Relaxed point defects in CaIrO3 (Cmcm)

Each is one defect in a periodic cell, named by the atoms that it adds and removes. Nearby atoms may have rearranged, and its site needn't be the most stable one. Unless it was free, the lattice is the bulk crystal's, which may come from another functional.

One O vacancy (Ca20Ir20O59, net moment 0.5 μB), relaxed in r2SCAN:
99
Lattice="-7.9258 -4.8889 0 7.9258 -4.8889 0 0 0 14.5759" pbc="T T T"
Ir -1.584 -4.889 0.015
Ir 1.584 -4.889 0.015
Ir 0 -0.008 0.002
O -1.586 -8.557 0.371
O 1.586 -8.557 0.371
O -3.174 -3.663 0.376
O 0 -3.67 0.44
O 3.174 -3.663 0.376
Ca 0 -7.381 1.785
O -4.745 -5.647 1.815
O -1.547 -5.65 1.831
O 1.547 -5.65 1.831
O 4.745 -5.647 1.815
Ca -1.631 -2.453 1.801
Ca 1.631 -2.453 1.801
O 0 -0.785 1.826
Ca -3.16 -7.34 1.851
Ca 3.16 -7.34 1.851
O -1.597 -8.554 3.258
O 1.597 -8.554 3.258
O -3.105 -3.685 3.267
O 3.105 -3.685 3.267
Ir 0 -9.771 3.635
Ir -4.73 -4.888 3.638
Ir -1.456 -4.88 3.642
Ir 1.456 -4.88 3.642
Ir 4.73 -4.888 3.638
O -3.224 -6.149 4.006
O 0 -6.134 4.02
O 3.224 -6.149 4.006
O -1.575 -1.235 3.998
O 1.575 -1.235 3.998
Ca -3.142 -2.445 5.436
Ca 3.142 -2.445 5.436
O 0 -8.999 5.459
Ca -1.614 -7.325 5.469
Ca 1.614 -7.325 5.469
O -4.733 -4.126 5.459
O -1.51 -4.118 5.463
O 1.51 -4.118 5.463
O 4.733 -4.126 5.459
Ca 0 -2.38 5.527
O -3.163 -6.111 6.921
O 0 -6.12 6.922
O 3.163 -6.111 6.921
O -1.587 -1.22 6.93
O 1.587 -1.22 6.93
Ir 0 -9.763 7.289
Ir -4.75 -4.884 7.285
Ir -1.581 -4.882 7.282
Ir 1.581 -4.882 7.282
Ir 4.75 -4.884 7.285
O -1.591 -8.543 7.653
O 1.591 -8.543 7.653
O -3.165 -3.655 7.65
O 0 -3.66 7.685
O 3.165 -3.655 7.65
Ca -3.17 -7.346 9.106
Ca 0 -7.339 9.106
Ca 3.17 -7.346 9.106
O -4.754 -5.643 9.108
O -1.591 -5.644 9.11
O 1.591 -5.644 9.11
O 4.754 -5.643 9.108
Ca -1.586 -2.455 9.115
Ca 1.586 -2.455 9.115
O 0 -0.752 9.11
O -1.585 -8.546 10.557
O 1.585 -8.546 10.557
O -3.168 -3.656 10.559
O 0 -3.655 10.567
O 3.168 -3.656 10.559
Ir 0 -9.77 10.932
Ir -4.754 -4.882 10.929
Ir -1.583 -4.88 10.937
Ir 1.583 -4.88 10.937
Ir 4.754 -4.882 10.929
O -3.17 -6.111 11.296
O 0 -6.111 11.292
O 3.17 -6.111 11.296
O -1.585 -1.223 11.294
O 1.585 -1.223 11.294
O 0 -9.006 12.755
Ca -1.585 -7.313 12.753
Ca 1.585 -7.313 12.753
O -4.754 -4.116 12.75
O -1.578 -4.117 12.763
O 1.578 -4.117 12.763
O 4.754 -4.116 12.75
Ca -3.169 -2.428 12.752
Ca 0 -2.427 12.759
Ca 3.169 -2.428 12.752
O -3.166 -6.115 14.213
O 0 -6.118 14.21
O 3.166 -6.115 14.213
O -1.592 -1.23 14.208
O 1.592 -1.23 14.208
Ir -4.753 -4.884 14.57
Ir 4.753 -4.884 14.57
